Relaxed surfaces of Al2GaScO6 (Pna21)

Miller indices refer to the conventional cell with roughly a = 5.0 Å, b = 8.6 Å, c = 9.3 Å. A slab's termination, or an adsorbate's site, needn't be the most stable one. Unless it was free, the lattice is the bulk crystal's, which may come from another functional.

A (011) slab (16 Al, 8 Ga, 48 O and 8 Sc atoms), relaxed in r2SCAN with the first 34 atoms held:
80
Lattice="4.9969 0 0 0 12.726 0 0 0 27.201" pbc="T T F"
O 0.94 2.973 11.267
O 1.558 9.336 11.267
Sc 4.203 2.001 11.554
Sc 3.292 8.364 11.554
O 0.079 0.178 11.703
O 2.419 6.541 11.703
Ga 0.753 6.219 12.322
Ga 1.746 12.582 12.322
O 3.26 3.809 12.374
O 4.236 10.172 12.374
O 2.596 1.368 12.905
O 4.899 7.731 12.905
Al 1.608 3.059 12.994
Al 0.89 9.422 12.994
O 0.761 4.753 13.423
O 1.737 11.116 13.423
O 4.957 2.347 13.778
O 2.538 8.71 13.778
Al 4.107 4.059 14.104
Al 3.389 10.422 14.104
O 3.439 5.768 14.369
O 4.057 12.131 14.369
Al 3.453 1.14 14.6
Al 4.042 7.503 14.6
O 2.459 3.205 14.73
O 0.04 9.568 14.73
Sc 1.705 5.381 15.306
Sc 0.794 11.744 15.306
O 1.827 0.736 15.359
O 0.672 7.099 15.359
Al 0.955 2.262 15.846
O 0.098 3.971 15.795
Al 1.544 8.625 15.846
O 2.401 10.334 15.795
O 3.311 2.978 7.33
O 4.184 9.341 7.33
O 4.134 6.257 7.866
O 3.361 12.62 7.866
Al 3.797 4.463 8.058
Al 3.698 10.826 8.058
Al 3.887 1.597 8.229
Al 3.608 7.96 8.229
O 0.41 4.133 8.629
O 2.089 10.496 8.629
O 0.581 1.469 8.786
O 1.918 7.832 8.786
Sc 0.872 6.09 9.069
Sc 1.626 12.453 9.069
Al 1.488 2.962 9.512
O 2.601 4.63 9.453
Al 1.011 9.325 9.512
O 4.894 10.993 9.453
O 3.024 1.949 9.785
O 4.471 8.312 9.785
O 4.938 5.748 10.765
O 2.557 12.111 10.765
Ga 3.296 5.072 11.099
Ga 4.199 11.435 11.099
O 4.373 1.424 16.085
O 3.123 7.787 16.085
O 2.476 5.201 17.17
O 0.023 11.564 17.17
Ga 4.113 4.433 17.387
Ga 3.382 10.796 17.387
O 1.754 2.277 17.469
O 0.745 8.64 17.469
Sc 3.515 1.225 17.861
Sc 3.98 7.588 17.861
O 4.933 5.848 18.22
O 2.562 12.211 18.22
O 4.225 3.019 18.471
O 3.271 9.382 18.471
Ga 1.626 5.51 18.927
Ga 0.872 11.873 18.927
Al 0.847 2.552 18.989
Al 1.651 8.915 18.989
O 0.237 0.848 19.27
O 2.262 7.211 19.27
O 1.567 3.926 19.763
O 0.931 10.289 19.763

A (100) slab (24 Al, 12 Ga, 72 O and 12 Sc atoms), relaxed in r2SCAN:
120
Lattice="8.5172 0 0 0 9.4557 0 0 0 31.0454" pbc="T T F"
O 5.937 3.339 7.45
O 0.199 3.955 7.688
O 7.009 8.527 8.208
Al 7.403 2.952 8.285
Ga 7.317 6.889 8.623
Sc 4.876 4.274 8.687
Al 1.306 4.766 8.667
O 2.747 1.103 8.938
O 8.212 1.469 8.976
O 2.952 5.226 9.012
O 5.806 6.066 9.186
O 0.407 6.257 9.249
Al 7.149 0.122 9.622
O 5.696 1.175 9.599
Ga 1.33 1.819 9.711
O 6.826 3.554 9.943
Sc 3.989 0.124 9.978
O 1.316 3.695 10.152
O 4.223 3.468 10.401
Al 1.128 7.286 10.59
O 8.437 8.591 10.65
Al 2.902 4.617 10.853
Ga 5.507 6.691 10.915
O 2.707 8.02 10.872
Al 5.66 2.444 10.952
O 5.674 8.494 10.951
Sc 8.085 4.451 11.176
O 1.484 1.336 11.524
O 1.421 5.801 11.676
O 7.091 6.139 11.724
O 4.395 1.209 11.784
O 4.062 5.945 11.784
O 6.982 1.274 11.975
Sc 0.243 0.087 12.463
Ga 2.896 1.978 12.475
O 5.889 3.474 12.514
Al 5.64 0.031 12.584
O 2.781 3.814 12.576
Al 3.011 7.355 12.611
O 0.017 3.674 12.892
O 1.492 8.115 13.338
O 4.286 8.43 13.304
Al 1.386 4.793 13.435
Ga 7.243 6.745 13.438
Al 7.117 2.541 13.493
Sc 4.596 4.623 13.493
O 7.068 8.57 13.461
O 2.681 1.343 14.168
O 8.328 1.284 14.249
O 2.741 5.888 14.181
O 5.76 1.163 14.336
O 0.166 6.03 14.332
O 5.763 6.087 14.282
Al 1.285 7.386 15.036
Sc 3.91 9.433 15.021
Al 7.124 0.088 15.133
Ga 1.257 2.019 15.091
O 6.927 3.409 15.119
O 1.444 3.847 15.09
O 4.225 3.738 15.275
O 8.484 8.466 15.77
Al 2.865 4.816 15.912
O 2.668 8.136 15.926
Al 5.543 2.658 16.009
Sc 8.168 4.705 16.024
Ga 5.516 6.746 15.955
O 5.702 8.575 15.955
O 4.424 1.302 16.714
O 1.502 5.891 16.709
O 1.505 1.359 16.764
O 4.07 6.012 16.796
O 7 1.161 16.864
O 6.939 6.071 16.877
Al 5.644 0.065 17.611
Ga 2.984 2.017 17.608
O 2.809 3.842 17.585
Al 2.858 7.269 17.552
Sc 0.338 9.351 17.552
O 5.75 3.387 17.708
O 0.027 3.703 17.741
O 4.276 8.402 18.154
Al 7.269 2.627 18.434
Al 1.382 4.759 18.461
O 1.631 8.202 18.532
O 7.04 8.541 18.469
Sc 4.502 4.815 18.582
Ga 7.154 6.705 18.571
O 2.723 6.002 19.07
O 8.321 1.217 19.262
O 2.832 1.411 19.321
O 0.137 5.937 19.261
O 5.679 1.073 19.37
O 5.743 6.063 19.522
Sc 3.826 9.179 19.87
Ga 1.248 1.963 20.13
O 1.415 3.767 20.094
Al 1.401 7.172 20.094
O 6.966 3.292 20.173
Al 7.161 9.345 20.192
O 4.179 3.863 20.396
Al 5.387 2.558 20.455
O 8.482 8.196 20.645
O 5.575 8.423 20.893
Sc 8.247 4.851 21.067
O 2.567 8.282 21.102
Ga 5.589 6.547 21.334
Al 2.89 4.85 21.423
O 1.438 5.903 21.446
O 4.666 1.529 21.796
O 1.547 1.338 21.859
O 7.211 0.498 22.033
O 7.005 5.831 22.107
O 3.954 6.197 22.069
Al 5.564 0.039 22.379
Ga 3.058 2.161 22.422
Sc 0.618 9.002 22.358
O 2.75 3.799 22.838
Al 3.145 7.68 22.76
O 4.457 8.683 23.357
O 1.678 8.067 23.595

A (112) slab (32 Al, 16 Ga, 96 O and 16 Sc atoms), relaxed in r2SCAN with the first 62 atoms held:
160
Lattice="9.8748 0 0 -4.8177 12.7949 0 0 0 28.1224" pbc="T T F"
O -1.155 9.848 11.692
Al 1.887 1.697 11.838
Sc 3.152 7.827 11.869
Ga 5.142 10.517 12.047
O 2.646 12.46 11.963
Ga -0.324 4.105 12.063
O 1.897 6.292 12.195
O 6.906 6.264 12.226
Al 2.741 4.649 12.314
O -2.107 12.787 12.267
O 3.514 2.497 12.525
O 1.145 8.941 12.475
Sc 9.012 0.777 12.585
O 8.497 2.737 12.594
Al 2.076 10.817 12.565
O 6.008 9.042 12.694
O 4.375 5.281 12.819
Sc 4.758 0.507 12.881
Al 0.403 7.168 12.855
Ga 6.789 3.245 13.006
O 0.442 11.379 13.148
O -0.469 5.504 13.237
O 5.287 11.816 13.332
Al -0.634 9.937 13.531
O 1.144 1.482 13.639
O -1.224 7.926 13.588
O 6.156 1.71 13.719
O 3.667 8.016 13.82
Al -2.15 6.225 13.889
O 2.171 4.201 14.004
Al -2.907 12.531 13.989
O -2.088 10.879 14.181
O 2.92 10.85 14.212
O 6.925 4.534 14.302
Ga 5.375 8.473 14.288
Al 2.923 2.626 14.533
O 3.444 0.786 14.615
O 0.936 7.071 14.739
O 8.699 0.661 14.752
Sc 4.878 5.193 14.758
O 6.192 6.945 14.877
Al 4.415 11.588 15.023
Sc 0.624 4.923 15.054
O 0.118 9.556 15.148
Ga 7.022 1.201 15.248
Ga 2.613 7.614 15.232
O -0.631 3.388 15.38
O 4.378 3.36 15.411
Al 0.213 1.745 15.499
O 5.239 9.883 15.452
O -1.384 6.037 15.66
Al -0.452 7.914 15.75
O -3.833 12.389 15.71
Sc 1.666 10.668 15.77
O 1.151 12.628 15.779
O 3.479 6.139 15.879
O 1.847 2.378 16.004
Al 7.749 4.264 16.04
Sc -2.589 10.398 16.066
Ga 4.26 0.342 16.191
O -2.086 8.476 16.333
O 6.877 2.601 16.422
O 3.495 0.671 7.433
O -2.29 9.972 7.496
O 3.073 4.029 7.986
O -1.169 6.927 8.082
Sc -0.648 11.262 8.106
O -4.188 12.514 8.284
O 4.063 6.562 8.375
Al -1.683 8.541 8.368
Ga 4.844 1.243 8.497
Ga 2.042 0.9 8.556
Sc -3.864 10.631 8.649
O 0.991 12.518 8.572
O 0.574 2.147 8.673
Al 4.417 4.684 8.855
Ga 2.39 6.92 8.928
O 4.424 9.312 8.923
O 5.275 2.918 9.015
O -0.325 9.468 9.056
O 1.16 5.69 9.155
Sc 1.732 3.664 9.298
Al 5.166 7.691 9.285
Al 9.387 0.701 9.404
O -1.793 11.969 9.436
O 5.992 5.295 9.539
O -3.039 8.268 9.523
O 3.525 11.865 9.526
Ga -0.563 6.201 9.605
O 7.774 1.531 9.709
Sc 7.187 3.456 9.783
Al 3.065 10.168 9.849
O 2.122 8.428 9.906
O 2.829 1.901 10.097
Al 1.953 12.692 10.221
O -1.075 4.572 10.359
O 3.665 4.413 10.568
O -3.677 10.772 10.644
O 1.424 10.765 10.57
Al 0.42 9.213 10.701
O 5.255 0.979 10.907
Al 4.39 2.631 10.864
O 4.724 7.158 10.894
O 0.388 0.892 11.035
O -0.42 7.457 11.019
Ga -2.01 11.389 11.123
O 5.967 3.631 11.448
Al 5.454 5.519 11.363
O 1.348 3.559 11.55
Sc -2.451 8.103 11.596
O 3.507 9.896 11.616
O 2.738 8.928 16.493
Al 6.704 7.107 16.733
O 3.642 11.402 16.724
O 6.081 5.021 16.802
O -1.147 11.566 16.925
Al 5.195 3.232 17.015
O -0.299 1.272 17.102
O 1.132 4.961 17.127
Al 4.483 9.669 17.204
O 4.408 1.637 17.43
O 0.381 7.964 17.387
O 5.271 8.013 17.353
Ga 2.827 5.617 17.475
Al -4.294 12.517 17.69
O -3.851 10.717 17.86
Sc 2.099 2.491 17.977
O 3.649 4.053 17.961
O 8.183 4.178 17.981
O 1.349 10.635 18.045
Al 1.982 8.782 18.295
O 1.962 0.57 18.382
O 7.257 6.684 18.447
Al 2.93 11.626 18.479
Sc 8.518 1.729 18.619
Ga -0.005 4.56 18.586
Al 6.641 4.925 18.617
O 2.906 7.058 18.611
Ga -0.353 11.104 18.559
O 6.83 0.52 18.752
O 3.515 9.774 18.751
O 5.871 3.146 18.869
Al 5.261 1.374 19.021
Sc -0.765 7.816 19.001
O 4.353 12.578 19.03
O 0.44 2.883 19.119
O -1.393 9.754 19.189
Sc 5.151 7.494 19.294
O -0.357 12.634 19.578
O 5.321 5.424 19.734
O 0.062 5.979 19.69
Ga -3.146 10.38 19.722
Al 4.023 4.113 19.759
Al 2.818 0.417 19.922
O 3.616 2.199 19.924
O 1.149 8.24 19.875
Al 1.742 6.532 19.962
O 2.663 5.094 20.348
O 6.02 8.828 20.28
O -2.824 11.892 20.65

A (102) slab (24 Al, 12 Ga, 72 O and 12 Sc atoms), relaxed in r2SCAN with the first 48 atoms held:
120
Lattice="8.5172 0 0 0 13.758 0 0 0 25.9345" pbc="T T F"
O 4.074 0.421 11.018
Ga 5.52 1.542 10.967
O 1.505 7.483 10.955
O 7.012 0.489 11.064
Sc 4.654 12.067 11.124
Al 5.55 8.961 11.243
O 6.933 10.149 11.23
Al 1.382 12.259 11.187
O 1.424 10.391 11.616
O 4.217 10.179 11.652
O 2.674 2.432 12.024
Ga 2.998 7.328 12.001
O 8.476 2.851 12.076
Sc 3.863 4.035 12.215
O 5.683 2.803 12.287
Al 7.135 4.087 12.41
O 2.77 12.366 12.537
Al 2.967 0.695 12.555
O 5.747 5.429 12.592
O 8.333 5.627 12.601
O 2.753 5.668 12.672
O 0.184 12.364 12.735
Ga 7.256 13.486 12.684
Sc 8.121 10.252 12.841
O 5.764 12.433 12.781
O 5.843 8.335 12.947
Al 2.876 10.444 12.904
Al 7.226 7.146 12.96
O 2.835 8.576 13.333
O 0.041 8.364 13.369
O 1.585 0.617 13.741
Ga 1.261 5.513 13.718
O 4.3 1.036 13.793
Sc 0.396 2.22 13.933
O 7.093 0.989 14.004
Al 5.641 2.272 14.127
O 7.029 3.614 14.309
O 4.443 3.812 14.318
O 1.489 10.551 14.254
Al 1.291 12.638 14.272
O 1.505 3.853 14.389
Ga 5.52 11.671 14.401
O 4.074 10.549 14.453
O 7.012 10.618 14.498
Sc 4.654 8.437 14.559
Al 1.382 8.629 14.621
Al 5.55 5.331 14.677
O 6.933 6.52 14.664
O 4.456 11.444 7.159
O 6.81 3.904 7.447
O 3.92 4.149 7.703
O 6.909 13.579 7.746
Ga 5.518 5.037 7.806
Al 5.416 12.74 7.912
Sc 4.288 2.165 8.022
O 4.092 0.158 8.18
Ga 3.408 10.995 8.489
O 2.815 6.399 8.602
O 5.669 6.58 8.68
O 8.311 6.665 8.716
Sc 3.971 7.83 8.884
O 2.667 9.429 8.922
Ga 7.298 3.33 9.114
O 8.261 9.357 9.125
O 2.787 2.07 9.239
Al 2.996 4.784 9.16
Al 7.138 7.858 9.154
Sc 8.005 0.162 9.328
O 5.736 2.271 9.332
O 5.731 9.034 9.314
O 0.095 2.137 9.367
O 5.786 11.84 9.449
Al 2.951 0.31 9.6
Al 7.26 10.773 9.659
O 2.864 12.184 9.791
O 0.036 12.019 9.884
O 1.586 4.287 10.099
Ga 1.263 9.154 10.161
O 4.332 4.758 10.361
Sc 0.328 5.914 10.359
O 7.056 4.606 10.486
O 1.479 0.321 10.691
Al 1.315 2.552 10.703
Al 5.671 5.921 10.764
O 6.985 7.247 10.95
O 4.435 7.442 10.889
O 1.476 6.798 14.948
O 4.247 6.54 14.994
Ga 3.019 3.638 15.5
O 2.658 12.619 15.548
O 8.515 13.082 15.491
O 5.664 12.986 15.648
Sc 3.917 0.543 15.687
Al 7.108 0.585 15.946
O 5.666 1.807 15.898
O 2.85 8.615 15.964
Al 2.843 6.712 16.092
Al 7.343 3.77 16.165
O 0.187 8.635 16.216
Ga 7.213 9.759 16.154
Al 3.165 11.046 16.245
O 2.717 2.05 16.299
O 8.265 2.201 16.254
O 5.954 8.44 16.258
O 6.007 4.935 16.385
Sc 7.184 6.736 16.495
O 2.854 5.028 16.661
O 8.429 5.092 16.814
Al 1.623 8.809 17.272
O 4.543 11.31 17.264
Al 6.028 12.176 17.284
O 1.804 10.568 17.365
O 7.362 11.023 17.425
Sc 0.464 12.531 17.365
Ga 1.259 2.021 17.579
O 7.058 13.57 17.62
Al 1.422 5.103 17.706
O 1.823 7.033 17.744
O 1.35 0.315 18.079
O 1.365 3.574 18.501
